Relaxed point defects in Ba4Sb2O (I4mm)

Each is one defect in a periodic cell, named by the atoms that it adds and removes. Nearby atoms may have rearranged, and its site needn't be the most stable one. Unless it was free, the lattice is the bulk crystal's, which may come from another functional.

Ba in place of one O atom (Ba33O7Sb16, charge +4), relaxed in r2SCAN:
56
Lattice="-10.5004 0 0 0 -10.5004 0 -5.2502 -5.2502 18.6429" pbc="T T T"
O -5.223 -10.507 0.174
O -10.536 -5.255 0.228
O -5.292 -5.251 0.366
Sb -2.614 -7.891 2.392
Sb -2.611 -2.618 2.403
Sb -7.983 -7.93 2.529
Sb -7.99 -2.573 2.528
Ba -4.873 -10.507 2.918
Ba -10.573 -5.248 3.096
Ba -5.277 -5.225 3.05
Ba -11.001 -10.51 3.282
Ba -7.873 -10.51 4.648
Ba -2.709 -7.799 5.939
Ba -2.726 -2.698 5.956
Ba -7.934 -7.394 6.16
Ba -7.951 -3.064 6.289
Sb -5.221 -10.497 6.632
Sb -10.567 -10.501 6.683
Sb -10.628 -5.256 6.721
Sb -5.249 -5.255 6.718
Ba -7.917 -10.498 9.251
Ba -2.674 -10.501 9.298
Ba -10.564 -7.88 9.305
Ba -5.289 -7.89 9.291
Ba -2.676 -5.258 9.338
Ba -10.577 -2.628 9.3
Ba -5.281 -2.617 9.29
O -7.928 -13.142 9.422
Ba -7.932 -5.265 9.522
O -7.927 -7.881 9.575
O -13.179 -13.124 9.664
O -13.177 -7.888 9.682
Sb -10.533 -10.513 11.761
Sb -5.317 -10.51 11.758
Sb -10.565 -5.246 11.792
Sb -5.295 -5.248 11.767
Ba -13.173 -13.109 12.359
Ba -7.928 -13.075 12.367
Ba -13.173 -7.901 12.366
Ba -7.928 -7.939 12.367
Ba -10.556 -10.513 15.137
Ba -5.26 -5.253 15.071
Ba -5.281 -10.507 15.151
Ba -10.581 -5.253 15.151
Sb -7.889 -13.126 16.016
Sb -7.89 -7.891 16.023
Sb -13.187 -13.155 16.087
Sb -13.197 -7.846 16.089
Ba -8.043 -5.258 18.326
Ba -10.535 -13.064 18.532
Ba -5.273 -12.955 18.547
Ba -7.963 -10.506 18.519
Ba -5.287 -8.053 18.545
Ba -10.533 -7.945 18.512
Ba -13.112 -10.502 18.568
Ba -12.96 -5.252 18.588

Ba in place of one O atom (Ba33O7Sb16, charge -2), loosely relaxed in r2SCAN:
56
Lattice="-10.5004 0 0 0 -10.5004 0 -5.2502 -5.2502 18.6429" pbc="T T T"
Ba -5.24 -7.833 0.069
Ba -2.668 -5.26 0.067
Ba -7.829 -5.247 0.069
Ba -5.253 -2.672 0.067
O -5.249 -5.252 0.48
O -5.253 -10.502 0.625
O -10.501 -5.249 0.624
Sb -7.859 -7.865 2.567
Sb -2.631 -7.871 2.554
Sb -7.867 -2.635 2.55
Sb -2.633 -2.642 2.566
Ba -10.486 -10.516 3.063
Ba -5.263 -10.494 3.205
Ba -10.505 -5.236 3.204
Ba -5.248 -5.249 3.169
Ba -7.91 -7.898 5.945
Ba -2.609 -7.888 5.931
Ba -7.901 -2.598 5.931
Ba -2.601 -2.589 5.944
Sb -10.505 -10.493 6.743
Sb -5.259 -10.493 6.812
Sb -10.507 -5.242 6.813
Sb -5.257 -5.243 6.806
Ba -10.502 -13.118 9.332
Ba -13.124 -10.501 9.33
Ba -7.882 -10.5 9.334
Ba -10.501 -7.877 9.331
Ba -5.251 -7.881 9.308
Ba -13.12 -5.252 9.307
Ba -7.88 -5.249 9.304
Ba -5.253 -2.62 9.305
O -13.129 -13.127 9.7
O -7.878 -13.126 9.708
O -13.128 -7.875 9.703
O -7.876 -7.874 9.7
Sb -10.502 -10.503 11.801
Sb -5.247 -10.5 11.821
Sb -10.501 -5.251 11.82
Sb -5.255 -5.248 11.84
Ba -13.135 -13.136 12.434
Ba -7.869 -13.131 12.437
Ba -13.126 -7.875 12.436
Ba -7.863 -7.866 12.435
Ba -10.496 -10.503 15.222
Ba -5.243 -10.523 15.216
Ba -10.477 -5.254 15.216
Ba -5.253 -5.243 15.282
Sb -13.069 -13.064 16.043
Sb -7.933 -13.066 16.041
Sb -13.057 -7.946 16.031
Sb -7.936 -7.928 16.04
Ba -5.247 -5.255 18.457
Ba -15.74 -12.832 18.614
Ba -5.255 -8.182 18.562
Ba -8.17 -5.261 18.613
Ba -12.82 -5.247 18.563

Ba in place of one O atom (Ba33O7Sb16, charge +3, atomic moments summing to 0.3 μB), relaxed in r2SCAN:
56
Lattice="-10.5004 0 0 0 -10.5004 0 -5.2502 -5.2502 18.6429" pbc="T T T"
Ba -2.696 -10.489 0.075
Ba -10.478 -7.755 0.093
Ba -5.206 -7.834 0.131
Ba -2.628 -5.254 0.124
Ba -10.456 -2.747 0.105
Ba -5.206 -2.671 0.12
Ba -7.799 -5.247 0.16
Ba -7.743 -10.516 0.338
O -5.227 -10.503 0.368
O -10.469 -5.251 0.44
O -5.207 -5.251 0.561
Sb -7.88 -7.899 2.628
Sb -2.546 -7.921 2.584
Sb -7.869 -2.614 2.629
Sb -2.541 -2.573 2.587
Ba -10.468 -5.255 3.25
Ba -5.2 -5.247 3.24
Ba -5.161 -10.501 3.274
Ba -10.48 -10.499 3.481
Ba -2.591 -7.842 6.036
Ba -2.598 -2.66 6.042
Ba -7.804 -7.805 6.059
Ba -7.813 -2.693 6.06
Sb -5.163 -10.502 6.805
Sb -10.493 -10.497 6.861
Sb -10.457 -5.252 6.86
Sb -5.194 -5.25 6.861
Ba -7.813 -10.498 9.131
Ba -10.468 -13.132 9.358
Ba -5.184 -13.127 9.373
Ba -13.086 -10.502 9.358
Ba -10.466 -7.867 9.37
Ba -5.182 -7.876 9.367
Ba -13.066 -5.252 9.441
Ba -7.835 -5.251 9.441
O -7.83 -13.082 9.689
O -7.823 -7.917 9.693
O -13.075 -13.131 9.797
O -13.075 -7.872 9.802
Sb -10.483 -10.495 11.883
Sb -5.171 -10.507 11.89
Sb -5.213 -5.248 12.007
Sb -10.445 -5.248 12.054
Ba -7.835 -12.752 12.304
Ba -7.823 -8.249 12.311
Ba -13.061 -13.063 12.462
Ba -13.074 -7.94 12.463
Ba -7.811 -5.247 14.12
Ba -10.471 -10.508 15.32
Ba -5.19 -10.492 15.333
Ba -4.639 -5.248 15.446
Ba -10.934 -5.251 15.571
Sb -13.078 -13.062 16.221
Sb -7.844 -13.094 16.159
Sb -13.072 -7.938 16.234
Sb -7.834 -7.905 16.151

Ba in place of one O atom (Ba33O7Sb16, charge +1, atomic moments summing to 0.3 μB), loosely relaxed in r2SCAN:
56
Lattice="-10.5004 0 0 0 -10.5004 0 -5.2502 -5.2502 18.6429" pbc="T T T"
Ba -10.507 -7.86 0.069
Ba -5.204 -7.854 0.106
Ba -2.611 -5.253 0.111
Ba -10.485 -2.652 0.068
Ba -5.204 -2.648 0.102
Ba -7.83 -5.249 0.171
Ba -7.844 -10.513 0.29
O -5.251 -10.502 0.375
O -10.475 -5.253 0.434
O -5.212 -5.248 0.561
Sb -7.883 -7.897 2.64
Sb -2.564 -7.918 2.6
Sb -7.87 -2.615 2.638
Sb -2.557 -2.581 2.603
Ba -5.167 -10.5 3.189
Ba -10.484 -5.251 3.181
Ba -5.191 -5.247 3.208
Ba -10.508 -10.509 3.478
Ba -2.6 -7.848 6.027
Ba -2.614 -2.658 6.034
Ba -7.803 -7.806 6.058
Ba -7.806 -2.689 6.054
Sb -5.162 -10.503 6.81
Sb -10.498 -10.49 6.91
Sb -10.473 -5.249 6.857
Sb -5.188 -5.249 6.875
Ba -7.806 -10.497 9.166
Ba -10.468 -13.132 9.378
Ba -5.186 -13.139 9.396
Ba -13.091 -10.498 9.417
Ba -10.465 -7.865 9.394
Ba -5.184 -7.862 9.384
Ba -13.068 -5.249 9.457
Ba -7.837 -5.247 9.461
O -7.83 -13.077 9.693
O -7.824 -7.917 9.695
O -13.074 -13.137 9.812
O -13.075 -7.861 9.817
Sb -10.483 -10.495 11.868
Sb -5.171 -10.505 11.903
Sb -5.246 -5.251 11.914
Sb -10.377 -5.243 12.024
Ba -7.852 -12.791 12.344
Ba -7.82 -8.204 12.348
Ba -13.042 -13.133 12.509
Ba -13.058 -7.869 12.51
Ba -7.751 -5.237 14.235
Ba -10.478 -10.5 15.324
Ba -4.45 -5.284 15.308
Ba -5.206 -10.511 15.38
Ba -10.926 -5.236 15.56
Sb -7.851 -8.009 16.139
Sb -13.068 -13.002 16.232
Sb -7.916 -12.981 16.159
Sb -13.041 -8.016 16.257
Ba -7.868 -15.742 18.634

Ba in place of one O atom (Ba33O7Sb16, charge -1, atomic moments summing to 0.5 μB), loosely relaxed in r2SCAN:
56
Lattice="-10.5004 0 0 0 -10.5004 0 -5.2502 -5.2502 18.6429" pbc="T T T"
Ba -5.254 -7.826 0.065
Ba -7.822 -5.263 0.067
Ba -2.675 -5.246 0.063
Ba -5.24 -2.679 0.065
O -5.249 -5.252 0.493
O -5.253 -10.503 0.621
O -10.502 -5.252 0.62
Sb -7.904 -7.905 2.536
Sb -7.867 -2.63 2.549
Sb -2.593 -2.594 2.539
Sb -2.634 -7.866 2.555
Ba -10.493 -10.505 3.152
Ba -5.259 -10.498 3.21
Ba -10.502 -5.242 3.21
Ba -5.248 -5.249 3.177
Ba -7.893 -7.88 5.95
Ba -7.889 -2.607 5.949
Ba -2.615 -7.881 5.95
Ba -2.617 -2.605 5.951
Sb -10.509 -10.491 6.743
Sb -5.251 -10.499 6.791
Sb -10.503 -5.249 6.79
Sb -5.254 -5.243 6.799
Ba -10.502 -13.107 9.316
Ba -13.114 -10.502 9.321
Ba -7.893 -10.501 9.317
Ba -10.502 -7.886 9.321
Ba -5.251 -7.858 9.316
Ba -2.641 -5.252 9.316
Ba -7.857 -5.25 9.318
Ba -5.253 -2.642 9.317
O -13.127 -13.126 9.708
O -7.88 -13.124 9.699
O -13.127 -7.877 9.697
O -7.878 -7.877 9.708
Sb -10.501 -10.498 11.799
Sb -5.249 -10.498 11.83
Sb -10.504 -5.248 11.83
Sb -5.253 -5.245 11.825
Ba -13.123 -13.126 12.421
Ba -7.871 -13.129 12.422
Ba -13.127 -7.875 12.421
Ba -7.873 -7.877 12.421
Ba -10.496 -10.504 15.236
Ba -5.244 -10.516 15.206
Ba -10.483 -5.254 15.206
Ba -5.246 -5.253 15.218
Sb -7.942 -13.061 16.05
Sb -13.052 -7.948 16.037
Sb -13.103 -13.112 16.075
Sb -7.891 -7.897 16.077
Ba -5.249 -5.255 18.459
Ba -8.184 -15.713 18.603
Ba -5.288 -12.82 18.601
Ba -15.707 -8.191 18.579
Ba -12.813 -5.293 18.578

Ba in place of one Sb atom (Ba33O8Sb15, charge +1, atomic moments summing to 0.6 μB), relaxed in r2SCAN:
56
Lattice="-10.5004 0 0 0 -10.5004 0 -5.2502 -5.2502 18.6429" pbc="T T T"
Ba -10.425 -7.855 0.015
Ba -5.156 -7.866 0.023
Ba -7.801 -5.256 0.022
Ba -10.426 -2.649 0.003
Ba -5.154 -2.633 0.014
Ba -2.534 -10.512 0.126
Ba -2.546 -5.249 0.114
O -10.349 -10.506 0.344
O -5.177 -10.499 0.352
O -5.166 -5.249 0.445
O -10.428 -5.249 0.455
Sb -7.768 -7.851 2.524
Sb -7.76 -2.647 2.518
Sb -2.527 -7.936 2.655
Sb -2.543 -2.586 2.667
Ba -10.026 -10.501 2.912
Ba -5.355 -10.494 3.055
Ba -5.219 -5.231 3.101
Ba -10.44 -5.232 3.16
Ba -2.133 -10.524 5.056
Ba -7.882 -7.804 5.985
Ba -7.897 -2.667 5.963
Ba -2.821 -7.368 6.073
Ba -2.738 -3.143 6.165
Sb -5.26 -10.477 6.755
Sb -5.429 -5.235 6.844
Sb -10.485 -5.267 6.862
Ba -10.534 -13.093 9.334
Ba -10.541 -7.915 9.323
Ba -5.278 -13.127 9.397
Ba -7.832 -10.499 9.39
Ba -2.697 -10.502 9.389
Ba -5.276 -7.868 9.416
Ba -7.948 -5.249 9.431
Ba -13.121 -5.26 9.584
O -13.148 -13.138 9.781
O -7.911 -13.108 9.776
O -13.148 -7.88 9.811
O -7.911 -7.89 9.775
Sb -10.514 -10.499 11.873
Sb -5.279 -10.497 11.886
Sb -10.51 -5.247 11.914
Sb -5.286 -5.24 11.915
Ba -13.127 -13.096 12.489
Ba -7.897 -13.111 12.473
Ba -13.12 -7.918 12.495
Ba -7.9 -7.884 12.469
Ba -10.441 -10.501 15.291
Ba -5.221 -10.505 15.297
Ba -5.238 -5.25 15.319
Ba -10.394 -5.245 15.316
Sb -13.047 -13.095 16.107
Sb -7.802 -13.119 16.15
Sb -13.05 -7.908 16.106
Sb -7.801 -7.888 16.147
Ba -13.006 -5.248 18.463

Ba in place of one Sb atom (Ba33O8Sb15, charge +3), loosely relaxed in r2SCAN:
56
Lattice="-10.5004 0 0 0 -10.5004 0 -5.2502 -5.2502 18.6429" pbc="T T T"
Ba -7.903 -5.177 -0.002
Ba -2.586 -5.167 0.001
Ba -10.498 -2.54 0.029
O -5.245 -10.417 0.256
O -10.494 -5.186 0.342
Ba -5.245 -2.522 0.266
O -10.495 -10.408 0.406
Sb -7.836 -7.764 2.475
Sb -2.655 -7.765 2.472
Sb -7.869 -2.566 2.53
Sb -2.627 -2.572 2.537
Ba -10.496 -10.415 3.073
Ba -5.247 -10.363 3.082
Ba -10.496 -5.202 3.075
Ba -5.25 -5.215 3.296
Ba -7.906 -7.867 5.894
Ba -2.597 -7.865 5.884
Ba -7.942 -2.571 5.911
Ba -2.567 -2.572 5.931
Sb -5.261 -10.45 6.7
Sb -5.254 -5.287 6.732
Sb -10.503 -10.471 6.787
Sb -10.501 -5.241 6.77
Ba -5.266 -2.611 9.005
Ba -2.627 -5.272 9.238
Ba -7.857 -10.494 9.272
Ba -2.656 -10.48 9.252
Ba -5.254 -7.894 9.267
Ba -10.507 -7.832 9.285
Ba -7.881 -5.264 9.252
Ba -10.497 -2.647 9.292
O -13.175 -13.124 9.587
O -7.848 -13.123 9.633
O -13.101 -7.891 9.741
O -7.907 -7.886 9.739
Sb -5.266 -10.47 11.788
Sb -5.248 -5.336 11.778
Sb -10.513 -5.183 11.935
Ba -13.566 -13.205 12.183
Ba -7.408 -13.231 12.262
Ba -13.188 -7.833 12.418
Ba -7.796 -7.831 12.387
Ba -10.517 -12.882 13.857
Ba -5.236 -10.41 15.268
Ba -5.245 -5.244 15.277
Ba -10.484 -5.598 15.481
Ba -10.483 -9.985 15.774
Sb -13.14 -13.076 15.956
Sb -7.871 -13.063 15.962
Sb -13.202 -7.777 16.093
Sb -7.777 -7.784 16.087
O -10.495 -10.354 18.267
Ba -13.13 -15.663 18.616
Ba -7.861 -15.674 18.622
Ba -5.246 -13.053 18.607
Ba -10.499 -13.037 18.571

Ba in place of one Sb atom (Ba33O8Sb15, charge +5), relaxed in r2SCAN:
56
Lattice="-10.5004 0 0 0 -10.5004 0 -5.2502 -5.2502 18.6429" pbc="T T T"
Ba -5.306 -7.928 0.028
Ba -5.309 -2.577 0.044
Ba -7.935 -0.005 0.017
O -10.57 -10.507 0.343
O -10.572 -5.257 0.284
Ba -7.98 -5.252 0.301
O -5.289 -10.505 0.364
Sb -7.917 -7.895 2.515
Sb -2.695 -7.858 2.451
Sb -2.699 -2.651 2.457
Sb -7.924 -2.612 2.514
Ba -10.569 -10.507 3.051
Ba -5.288 -10.499 3.068
Ba -10.633 -5.255 3.064
Ba -5.264 -5.249 3.224
Ba -2.669 -7.878 5.834
Ba -2.655 -2.603 5.838
Ba -7.929 -7.909 5.86
Ba -7.915 -2.598 5.856
Sb -10.564 -5.24 6.708
Sb -5.237 -5.247 6.727
Sb -5.281 -10.498 6.762
Sb -10.55 -10.496 6.857
Ba -7.892 -5.243 9.019
Ba -7.803 -10.497 9.205
Ba -2.756 -10.499 9.213
Ba -5.252 -7.869 9.228
Ba -10.54 -7.77 9.173
Ba -2.643 -5.25 9.24
Ba -10.534 -2.72 9.183
Ba -5.258 -2.625 9.236
O -7.92 -13.133 9.685
O -7.926 -7.86 9.666
O -13.114 -13.071 9.775
O -13.118 -7.923 9.78
Sb -5.164 -5.253 11.761
Sb -10.547 -5.242 11.788
Sb -5.369 -10.489 11.936
Ba -7.72 -7.391 12.238
Ba -7.712 -13.631 12.274
Ba -13.281 -13.283 12.406
Ba -13.289 -7.725 12.428
Ba -8.163 -10.499 13.867
Ba -10.584 -5.265 15.264
Ba -5.234 -5.245 15.348
Ba -4.881 -10.518 15.482
Sb -7.926 -13.094 15.939
Sb -7.926 -7.909 15.928
Ba -10.964 -10.494 15.97
Sb -13.175 -13.206 16.052
Sb -13.189 -7.81 16.067
O -10.622 -10.503 18.437
Ba -5.309 -13.138 18.62
Ba -7.925 -10.506 18.606
Ba -5.312 -7.872 18.614
Ba -7.925 -5.254 18.598

Ba in place of one Sb atom (Ba33O8Sb15, charge -1, atomic moments summing to 0.7 μB), relaxed in r2SCAN:
56
Lattice="-10.5004 0 0 0 -10.5004 0 -5.2502 -5.2502 18.6429" pbc="T T T"
Ba -2.583 -10.496 0.02
Ba -5.195 -7.877 0.038
Ba -7.827 -5.254 0.006
Ba -5.193 -2.621 0.03
Ba -2.578 -5.253 0.063
O -10.422 -10.497 0.268
O -5.188 -10.501 0.386
O -10.452 -5.247 0.38
O -5.203 -5.246 0.402
Sb -7.808 -7.858 2.492
Sb -2.546 -7.9 2.509
Sb -7.821 -2.631 2.477
Sb -2.546 -2.6 2.544
Ba -10.335 -10.49 2.887
Ba -10.434 -5.242 3.138
Ba -5.289 -5.243 3.08
Ba -5.219 -10.497 3.16
Ba -7.86 -7.796 5.947
Ba -2.856 -7.518 5.88
Ba -2.92 -2.983 5.927
Ba -7.799 -2.629 5.907
Ba -11.371 -10.564 6.193
Sb -4.995 -10.498 6.773
Sb -10.574 -5.252 6.761
Sb -5.389 -5.274 6.8
Ba -7.906 -10.499 9.281
Ba -10.548 -13.129 9.363
Ba -5.243 -13.11 9.392
Ba -10.542 -7.892 9.379
Ba -5.234 -7.907 9.388
Ba -7.919 -5.246 9.352
Ba -13.143 -10.504 9.521
Ba -13.129 -5.259 9.466
O -7.865 -13.114 9.745
O -7.864 -7.873 9.747
O -13.157 -13.173 9.925
O -13.147 -7.844 9.938
Sb -10.459 -10.502 11.934
Sb -5.269 -10.502 11.914
Sb -10.489 -5.257 11.908
Sb -5.284 -5.247 11.903
Ba -7.892 -13.096 12.425
Ba -7.882 -7.886 12.426
Ba -13.117 -13.137 12.517
Ba -13.12 -7.857 12.524
Ba -10.453 -10.499 15.314
Ba -5.245 -10.503 15.303
Ba -10.427 -5.245 15.297
Ba -5.248 -5.247 15.318
Sb -13.068 -13.126 16.113
Sb -7.835 -13.124 16.102
Sb -13.069 -7.882 16.117
Sb -7.832 -7.885 16.106
Ba -15.695 -13.102 18.618
Ba -15.695 -7.895 18.616
Ba -13.037 -5.251 18.589

Ba in place of one Sb atom (Ba33O8Sb15, charge -3), loosely relaxed in r2SCAN:
56
Lattice="-10.5004 0 0 0 -10.5004 0 -5.2502 -5.2502 18.6429" pbc="T T T"
Ba -5.261 -7.913 0.045
Ba -0.014 -7.908 0.025
Ba -7.893 -5.293 0.034
Ba -2.63 -5.291 0.049
Ba -5.262 -2.661 0.024
Ba -0.009 -2.68 0.008
Ba -7.875 -0.04 0.009
Ba -2.646 -0.038 0.007
O -10.516 -0.049 0.164
O -5.263 -10.535 0.385
O -10.507 -5.292 0.39
O -5.267 -5.285 0.383
Sb -2.625 -7.927 2.442
Sb -7.899 -7.93 2.495
Sb -7.881 -2.67 2.468
Sb -2.651 -2.682 2.495
Ba -10.518 -10.526 2.998
Ba -5.274 -5.274 3.106
Ba -5.265 -10.534 3.156
Ba -10.506 -5.266 3.167
Ba -2.951 -7.698 5.808
Ba -7.57 -7.696 5.907
Ba -7.88 -2.635 5.902
Ba -2.707 -2.614 5.954
Ba -10.462 -9.643 6.256
Sb -5.214 -10.453 6.789
Sb -10.514 -5.495 6.753
Sb -5.222 -5.155 6.789
Ba -10.493 -2.612 9.243
Ba -5.244 -13.099 9.352
Ba -13.098 -10.469 9.419
Ba -7.836 -10.45 9.387
Ba -10.464 -7.935 9.411
Ba -5.215 -7.877 9.441
Ba -13.023 -5.301 9.358
Ba -7.936 -5.276 9.361
O -13.115 -13.159 9.729
O -7.877 -13.144 9.715
O -13.145 -7.87 9.941
O -7.797 -7.842 9.919
Sb -5.221 -10.519 11.936
Sb -10.483 -5.269 11.929
Sb -5.238 -5.229 11.937
Sb -10.472 -10.547 11.984
Ba -13.095 -13.137 12.405
Ba -7.913 -13.123 12.402
Ba -13.091 -7.865 12.516
Ba -7.873 -7.854 12.504
Ba -5.262 -10.553 15.315
Ba -10.507 -5.251 15.323
Ba -10.506 -10.535 15.352
Ba -5.257 -5.258 15.375
Sb -13.123 -13.158 16.09
Sb -7.889 -13.152 16.083
Sb -13.129 -7.916 16.124
Sb -7.882 -7.925 16.119

Ba in place of one Sb atom (Ba33O8Sb15, charge +2, atomic moments summing to 0.3 μB), loosely relaxed in r2SCAN:
56
Lattice="-10.5004 0 0 0 -10.5004 0 -5.2502 -5.2502 18.6429" pbc="T T T"
Ba -10.484 -2.546 0.016
Ba -5.253 -2.523 0.234
O -5.244 -10.415 0.261
O -10.497 -10.413 0.415
O -10.498 -5.191 0.35
Sb -7.831 -7.764 2.485
Sb -2.664 -7.768 2.476
Sb -7.865 -2.579 2.54
Sb -2.633 -2.581 2.546
Ba -10.494 -10.418 3.072
Ba -5.245 -10.359 3.075
Ba -10.5 -5.204 3.072
Ba -5.247 -5.225 3.29
Ba -7.904 -7.868 5.907
Ba -2.594 -7.869 5.897
Ba -7.946 -2.577 5.933
Ba -2.561 -2.571 5.951
Sb -5.246 -10.449 6.703
Sb -5.249 -5.279 6.726
Sb -10.505 -10.469 6.792
Sb -10.5 -5.252 6.758
Ba -5.263 -2.607 9.029
Ba -7.867 -10.494 9.276
Ba -2.64 -10.486 9.286
Ba -5.248 -7.885 9.283
Ba -10.504 -7.818 9.314
Ba -7.868 -5.262 9.256
Ba -2.634 -5.274 9.261
Ba -10.497 -2.652 9.347
O -13.178 -13.131 9.582
O -7.843 -13.126 9.612
O -13.1 -7.896 9.744
O -7.898 -7.883 9.727
Sb -5.283 -10.474 11.775
Sb -5.25 -5.33 11.771
Sb -10.521 -5.228 11.937
Ba -13.536 -13.2 12.211
Ba -7.459 -13.241 12.274
Ba -13.181 -7.845 12.441
Ba -7.793 -7.812 12.387
Ba -10.543 -12.815 13.827
Ba -5.207 -10.447 15.224
Ba -5.24 -5.208 15.258
Ba -10.462 -5.553 15.432
Ba -10.502 -9.975 15.75
Sb -13.167 -13.1 15.982
Sb -7.861 -13.068 15.958
Sb -13.203 -7.761 16.111
Sb -7.778 -7.768 16.098
O -10.5 -10.357 18.273
Ba -10.49 -13.04 18.499
Ba -13.13 -15.678 18.615
Ba -7.863 -15.657 18.62
Ba -5.259 -13.058 18.585
Ba -13.154 -10.429 18.625
Ba -7.843 -10.436 18.613

Ba in place of one Sb atom (Ba33O8Sb15, charge +4, atomic moments summing to 0.2 μB), relaxed in r2SCAN:
56
Lattice="-10.5004 0 0 0 -10.5004 0 -5.2502 -5.2502 18.6429" pbc="T T T"
Ba -7.909 -5.178 0.014
Ba -2.586 -5.177 0.007
Ba -10.496 -2.552 0.033
O -5.247 -10.426 0.22
O -10.497 -5.198 0.328
Ba -5.25 -2.528 0.277
O -10.497 -10.417 0.385
Sb -7.841 -7.78 2.459
Sb -2.652 -7.785 2.456
Sb -7.88 -2.571 2.516
Sb -2.62 -2.58 2.521
Ba -10.497 -10.423 3.058
Ba -5.247 -10.366 3.065
Ba -10.501 -5.2 3.061
Ba -5.248 -5.223 3.274
Ba -7.902 -7.86 5.866
Ba -2.606 -7.852 5.861
Ba -7.926 -2.579 5.883
Ba -2.575 -2.571 5.893
Sb -5.255 -10.446 6.715
Sb -5.251 -5.279 6.747
Sb -10.501 -10.465 6.828
Sb -10.499 -5.234 6.776
Ba -5.261 -2.61 9.014
Ba -7.815 -10.483 9.233
Ba -2.693 -10.479 9.223
Ba -7.883 -5.259 9.25
Ba -2.623 -5.267 9.236
Ba -5.25 -7.88 9.256
Ba -10.502 -7.794 9.258
Ba -10.5 -2.672 9.26
O -13.157 -13.109 9.642
O -7.856 -13.109 9.675
O -13.088 -7.896 9.768
O -7.916 -7.894 9.767
Sb -5.264 -10.463 11.804
Sb -5.247 -5.349 11.777
Sb -10.511 -5.17 11.943
Ba -13.592 -13.252 12.219
Ba -7.382 -13.267 12.273
Ba -13.224 -7.776 12.428
Ba -7.76 -7.782 12.404
Ba -10.506 -12.854 13.839
Ba -5.236 -10.414 15.263
Ba -5.253 -5.248 15.305
Ba -10.485 -5.579 15.504
Ba -10.5 -10 15.845
Sb -13.116 -13.069 15.935
Sb -7.887 -13.062 15.942
Sb -13.202 -7.783 16.072
Sb -7.788 -7.793 16.068
O -10.499 -10.361 18.316
Ba -13.134 -15.667 18.621
Ba -7.861 -15.673 18.629
Ba -5.25 -13.065 18.598
Ba -10.497 -13.049 18.585

Ba in place of one Sb atom (Ba33O8Sb15, charge -2, atomic moments summing to 0.4 μB), relaxed in r2SCAN:
56
Lattice="-10.5004 0 0 0 -10.5004 0 -5.2502 -5.2502 18.6429" pbc="T T T"
Ba -2.578 -10.498 0.02
Ba -10.439 -7.86 0.002
Ba -5.206 -7.879 0.024
Ba -7.832 -5.259 0.021
Ba -10.449 -2.638 0.011
Ba -5.188 -2.619 0.024
Ba -2.576 -5.247 0.056
O -10.425 -10.494 0.257
O -5.187 -10.501 0.371
O -10.452 -5.249 0.389
O -5.204 -5.244 0.361
Sb -7.791 -7.855 2.49
Sb -2.568 -7.899 2.462
Sb -7.807 -2.629 2.468
Sb -2.555 -2.605 2.5
Ba -10.388 -10.494 2.95
Ba -5.266 -5.249 3.077
Ba -5.217 -10.495 3.155
Ba -10.437 -5.259 3.153
Ba -2.814 -7.51 5.84
Ba -7.917 -7.815 5.945
Ba -2.866 -2.962 5.903
Ba -7.854 -2.649 5.889
Ba -11.422 -10.529 6.211
Sb -4.989 -10.486 6.767
Sb -10.558 -5.251 6.816
Sb -5.386 -5.267 6.795
Ba -7.867 -10.498 9.29
Ba -7.934 -5.245 9.334
Ba -10.562 -13.118 9.354
Ba -5.228 -13.104 9.354
Ba -10.55 -7.908 9.394
Ba -5.212 -7.916 9.352
Ba -13.128 -10.506 9.489
Ba -13.104 -5.263 9.456
O -7.857 -13.109 9.734
O -7.851 -7.876 9.735
O -13.158 -13.186 9.954
O -13.144 -7.835 9.974
Sb -5.256 -10.504 11.927
Sb -10.482 -5.254 11.923
Sb -5.283 -5.247 11.911
Sb -10.446 -10.508 11.965
Ba -7.896 -13.1 12.416
Ba -7.875 -7.884 12.416
Ba -13.126 -13.123 12.524
Ba -13.135 -7.873 12.536
Ba -10.45 -10.501 15.335
Ba -5.248 -10.501 15.311
Ba -10.438 -5.245 15.309
Ba -5.245 -5.25 15.331
Sb -13.078 -13.129 16.115
Sb -7.833 -13.125 16.084
Sb -13.08 -7.876 16.122
Sb -7.83 -7.882 16.092
Ba -13.049 -5.252 18.625
